Relaxed structures from a DFT study of the reaction AsH3(g) → AsH2* + H* (dissociative adsorption; AsH2 goes to the Ga atom and H to the As atom) at two top atoms that surface each other across a trough (bare Ga and bare As) on clean GaAs(110)

They can include metastable forms and reference structures, such as a clean host or a free molecule. Learned potentials proposed many of the starting structures, and made any amorphous part.

A slab (As31Ga30H15), relaxed in r2SCAN+rVV10 with the first 24 atoms held:
76
Lattice="11.9806 0 0 0 11.2954 0 0 0 25" pbc="T T F"
H 0 0.529 6.033
H 3.994 0.529 6.033
H 7.987 0.529 6.033
H 1.997 3.73 6
H 5.99 3.73 6
H 9.984 3.73 6
H 0 6.176 6.033
H 3.994 6.176 6.033
H 7.987 6.176 6.033
H 1.997 9.378 6
H 5.99 9.378 6
H 9.984 9.378 6
As 0 1.412 7.282
As 3.994 1.412 7.282
As 7.987 1.412 7.282
Ga 1.997 2.824 7.282
Ga 5.99 2.824 7.282
Ga 9.984 2.824 7.282
As 0 7.06 7.282
As 3.994 7.06 7.282
As 7.987 7.06 7.282
Ga 1.997 8.472 7.282
Ga 5.99 8.472 7.282
Ga 9.984 8.472 7.282
Ga -0.001 5.571 9.24
Ga 3.997 5.571 9.24
Ga 7.984 5.571 9.241
Ga 0 11.222 9.243
Ga 3.993 11.223 9.244
Ga 7.988 11.223 9.245
As 1.998 4.162 9.293
As 5.99 4.156 9.294
As 9.983 4.161 9.293
As 1.996 9.809 9.291
As 5.991 9.811 9.291
As 9.984 9.809 9.291
As 0.002 1.318 11.268
As 3.994 1.317 11.268
As 7.989 1.318 11.27
Ga 1.999 2.74 11.262
Ga 5.992 2.737 11.267
Ga 9.984 2.74 11.262
As 3.995 6.966 11.263
As 7.986 6.963 11.265
As 11.979 6.958 11.266
Ga 1.994 8.38 11.253
Ga 5.992 8.39 11.259
Ga 9.984 8.383 11.257
As 1.999 9.814 13.244
As 5.994 9.837 13.247
As 9.98 9.826 13.245
As 2.002 4.169 13.264
As 5.989 4.155 13.253
As 9.98 4.17 13.262
Ga 0.001 5.585 13.329
Ga 4.007 5.586 13.318
Ga 7.975 5.585 13.324
Ga 0.001 11.233 13.325
Ga 3.988 11.246 13.331
Ga 7.989 11.261 13.345
Ga 1.994 2.327 14.825
Ga 9.976 2.334 14.829
Ga 1.995 7.99 14.814
Ga 6.002 8.008 14.806
Ga 10.002 8.001 14.809
Ga 5.975 2.473 15.002
As 3.981 1.131 15.477
As 11.975 1.143 15.482
As 7.981 1.156 15.492
As 0.004 6.797 15.488
As 4.006 6.814 15.468
As 7.999 6.82 15.471
As 5.796 3.832 17.249
H 6.573 5.056 17.648
H 4.438 4.251 17.732
H 6.166 2.947 18.41

A slab (As31Ga30H15), relaxed in r2SCAN+rVV10 with the first 24 atoms held:
76
Lattice="11.9806 0 0 0 11.2954 0 0 0 25" pbc="T T F"
H 0 0.529 6.033
H 3.994 0.529 6.033
H 7.987 0.529 6.033
H 1.997 3.73 6
H 5.99 3.73 6
H 9.984 3.73 6
H 0 6.176 6.033
H 3.994 6.176 6.033
H 7.987 6.176 6.033
H 1.997 9.378 6
H 5.99 9.378 6
H 9.984 9.378 6
As 0 1.412 7.282
As 3.994 1.412 7.282
As 7.987 1.412 7.282
Ga 1.997 2.824 7.282
Ga 5.99 2.824 7.282
Ga 9.984 2.824 7.282
As 0 7.06 7.282
As 3.994 7.06 7.282
As 7.987 7.06 7.282
Ga 1.997 8.472 7.282
Ga 5.99 8.472 7.282
Ga 9.984 8.472 7.282
Ga 0 5.571 9.24
Ga 3.997 5.571 9.24
Ga 7.984 5.571 9.24
Ga 0 11.222 9.242
Ga 3.993 11.223 9.244
Ga 7.988 11.223 9.244
As 1.998 4.161 9.293
As 5.99 4.156 9.295
As 9.983 4.161 9.293
As 1.997 9.81 9.291
As 5.99 9.811 9.291
As 9.984 9.81 9.291
As 0.001 1.317 11.267
As 3.993 1.316 11.27
As 7.987 1.316 11.27
Ga 1.998 2.739 11.262
Ga 5.99 2.736 11.267
Ga 9.983 2.738 11.262
As 0 6.96 11.266
As 3.995 6.965 11.263
As 7.986 6.965 11.263
Ga 1.996 8.383 11.255
Ga 5.99 8.39 11.259
Ga 9.985 8.383 11.255
As 2.002 9.821 13.245
As 9.98 9.822 13.245
As 2 4.17 13.262
As 5.991 4.157 13.252
As 9.981 4.169 13.261
Ga 0 5.585 13.327
Ga 4.006 5.584 13.317
Ga 7.976 5.584 13.317
As 5.991 9.833 13.252
Ga 0.001 11.233 13.325
Ga 3.993 11.254 13.342
Ga 7.989 11.255 13.343
Ga 1.999 2.332 14.827
Ga 9.981 2.332 14.827
Ga 1.985 7.995 14.81
Ga 5.991 7.999 14.809
Ga 9.998 7.996 14.809
Ga 5.989 2.484 15.01
As 0 1.143 15.481
As 3.992 1.149 15.485
As 7.987 1.151 15.486
As 0.001 6.796 15.487
As 3.989 6.811 15.468
As 7.994 6.813 15.467
As 5.982 3.898 17.258
H 6.017 5.385 17.444
H 7.095 3.533 18.203
H 4.835 3.586 18.181

A slab (As31Ga30H15), relaxed in r2SCAN+rVV10 with the first 24 atoms held:
76
Lattice="11.9806 0 0 0 11.2954 0 0 0 25" pbc="T T F"
H 0 0.529 6.033
H 3.994 0.529 6.033
H 7.987 0.529 6.033
H 1.997 3.73 6
H 5.99 3.73 6
H 9.984 3.73 6
H 0 6.176 6.033
H 3.994 6.176 6.033
H 7.987 6.176 6.033
H 1.997 9.378 6
H 5.99 9.378 6
H 9.984 9.378 6
As 0 1.412 7.282
As 3.994 1.412 7.282
As 7.987 1.412 7.282
Ga 1.997 2.824 7.282
Ga 5.99 2.824 7.282
Ga 9.984 2.824 7.282
As 0 7.06 7.282
As 3.994 7.06 7.282
As 7.987 7.06 7.282
Ga 1.997 8.472 7.282
Ga 5.99 8.472 7.282
Ga 9.984 8.472 7.282
Ga 0 5.573 9.242
Ga 3.994 5.573 9.242
Ga 7.986 5.573 9.243
Ga 0 11.222 9.243
Ga 3.993 11.222 9.243
Ga 7.988 11.221 9.242
As 1.997 4.162 9.292
As 5.99 4.16 9.291
As 9.983 4.161 9.293
As 1.996 9.809 9.292
As 5.99 9.81 9.292
As 9.984 9.809 9.292
As 0 1.318 11.268
As 3.992 1.317 11.268
As 7.988 1.316 11.266
Ga 1.997 2.74 11.26
Ga 5.991 2.735 11.257
Ga 9.983 2.74 11.262
As 0.001 6.96 11.267
As 3.994 6.963 11.268
As 7.987 6.963 11.268
Ga 1.997 8.384 11.259
Ga 5.989 8.387 11.259
Ga 9.986 8.382 11.257
As 5.991 4.166 13.246
As 5.988 9.829 13.25
As 9.985 9.82 13.247
As 1.998 4.171 13.258
As 9.981 4.171 13.261
Ga -0.001 5.59 13.333
Ga 3.998 5.59 13.332
Ga 7.982 5.591 13.333
As 1.998 9.821 13.251
Ga 0 11.24 13.33
Ga 3.99 11.249 13.338
Ga 7.989 11.241 13.33
Ga 1.997 2.34 14.828
Ga 9.982 2.337 14.828
Ga 1.994 7.991 14.817
Ga 5.986 7.999 14.815
Ga 9.99 7.994 14.817
Ga 5.989 2.381 14.882
As 0 1.148 15.488
As 7.99 1.139 15.48
As 3.99 1.15 15.493
As 0 6.8 15.488
As 3.994 6.805 15.486
As 7.986 6.816 15.482
H 6.239 3.975 16.346
As 6.622 3.942 17.837
H 5.863 2.642 18.058
H 5.392 4.766 18.175
